Relaxed crystal structures

AgReO2F4 (P-421m), relaxed in r2SCAN+rVV10:
{"group": "P-42_1m", "cell": {"a": 4.911, "c": 9.657}, "sites": [["Ag", "2c", 0, 0.5, 0.0771], ["Re", "2c", 0, 0.5, 0.6924], ["O", "4e", 0.1907, 0.6907, 0.5852], ["F", "4e", 0.1767, 0.6767, 0.8604], ["F", "4e", 0.2352, 0.7352, 0.272]]}

VReO6 (C2), relaxed in r2SCAN+rVV10:
{"group": "C2", "cell": {"a": 6.681, "b": 8.746, "c": 9.027, "beta": 93.07}, "sites": [["V", "2a", 0, 0.04, 0], ["V", "2a", 0, 0.4853, 0], ["O", "2a", 0, 0.2232, 0], ["O", "2a", 0, 0.6647, 0], ["O", "4c", 0.2287, -0.0507, -0.0256], ["O", "4c", 0.065, 0.0296, 0.2204], ["O", "4c", 0.4717, -0.0523, 0.2136], ["Re", "4c", 0.2988, 0.0515, 0.3177], ["O", "4c", 0.3658, 0.2382, 0.3229], ["O", "4c", 0.2856, -0.0152, 0.4938]]}

NbReO6 (C2), relaxed in r2SCAN+rVV10:
{"group": "C2", "cell": {"a": 7.552, "b": 7.872, "c": 9.719, "beta": 96.21}, "sites": [["Nb", "2a", 0, 0.04, 0], ["Nb", "2a", 0, 0.5389, 0], ["O", "2a", 0, 0.2675, 0], ["O", "2a", 0, 0.7668, 0], ["O", "4c", 0.245, 0.0111, -0.0354], ["O", "4c", 0.0896, 0.0252, 0.212], ["O", "4c", 0.4699, 0.0165, 0.2122], ["Re", "4c", 0.294, 0.0909, 0.3029], ["O", "4c", 0.3023, 0.3053, 0.3109], ["O", "4c", 0.3111, 0.0119, 0.466]]}

PbReO4I (R3), relaxed in r2SCAN+rVV10:
{"group": "R3", "cell": {"a": 5.445, "c": 20.449}, "sites": [["Re", "3a", 0, 0, 0], ["O", "3a", 0, 0, 0.0841], ["O", "9b", 0.2637, -0.0598, -0.0293], ["Pb", "3a", 0, 0, 0.2132], ["I", "3a", 0, 0, 0.4966]]}

PbReO4I (Pmn21), relaxed in r2SCAN+rVV10:
{"group": "Pmn2_1", "cell": {"a": 5.916, "b": 9.94, "c": 4.555}, "sites": [["Pb", "2a", 0, 0.2014, 0], ["I", "2a", 0, -0.0458, 0.4481], ["Re", "2a", 0.5, 0.3802, 0.5131], ["O", "4b", 0.2551, 0.2964, 0.4053], ["O", "2a", 0.5, 0.384, 0.8889], ["O", "2a", 0.5, 0.5453, 0.3933]]}

PbReO4I (P3m1), relaxed in r2SCAN+rVV10:
{"group": "P3m1", "cell": {"a": 5.75, "c": 11.988}, "sites": [["Pb", "1a", 0, 0, 0], ["Pb", "1b", "1/3", "2/3", 0.3341], ["Re", "1a", 0, 0, 0.5247], ["Re", "1c", "2/3", "1/3", 0.8097], ["O", "1a", 0, 0, 0.6663], ["O", "1c", "2/3", "1/3", 0.6675], ["O", "3d", 0.1638, 0.8362, 0.4754], ["O", "3d", 0.8298, 0.1702, 0.86], ["I", "1b", "1/3", "2/3", 0.0391], ["I", "1c", "2/3", "1/3", 0.2659]]}

PbReO4I (P3m1), relaxed in r2SCAN+rVV10:
{"group": "P3m1", "cell": {"a": 5.786, "c": 4.63}, "sites": [["Pb", "1a", 0, 0, 0], ["Re", "1b", "1/3", "2/3", 0.491], ["O", "1b", "1/3", "2/3", 0.1202], ["O", "3d", 0.1682, 0.8318, 0.6036], ["I", "1c", "2/3", "1/3", 0.0755]]}

PbReO4Cl (P3m1), relaxed in r2SCAN:
{"group": "P3m1", "cell": {"a": 5.554, "c": 4.713}, "sites": [["Pb", "1a", 0, 0, 0], ["Re", "1b", "1/3", "2/3", 0.4859], ["O", "1b", "1/3", "2/3", 0.1211], ["O", "3d", 0.1629, 0.8371, 0.6011], ["Cl", "1c", "2/3", "1/3", 0.0749]]}

PbReO4Cl (Cm), relaxed in r2SCAN+rVV10:
{"group": "Cm", "cell": {"a": 9.464, "b": 5.731, "c": 4.522, "beta": 89.66}, "sites": [["Pb", "2a", 0, 0, 0], ["Re", "2a", 0.3606, 0, 0.464], ["O", "2a", 0.3663, 0, 0.0836], ["O", "2a", 0.1867, 0, 0.5734], ["O", "4b", 0.4456, 0.2525, 0.5782], ["Cl", "2a", 0.7072, 0, 0.065]]}
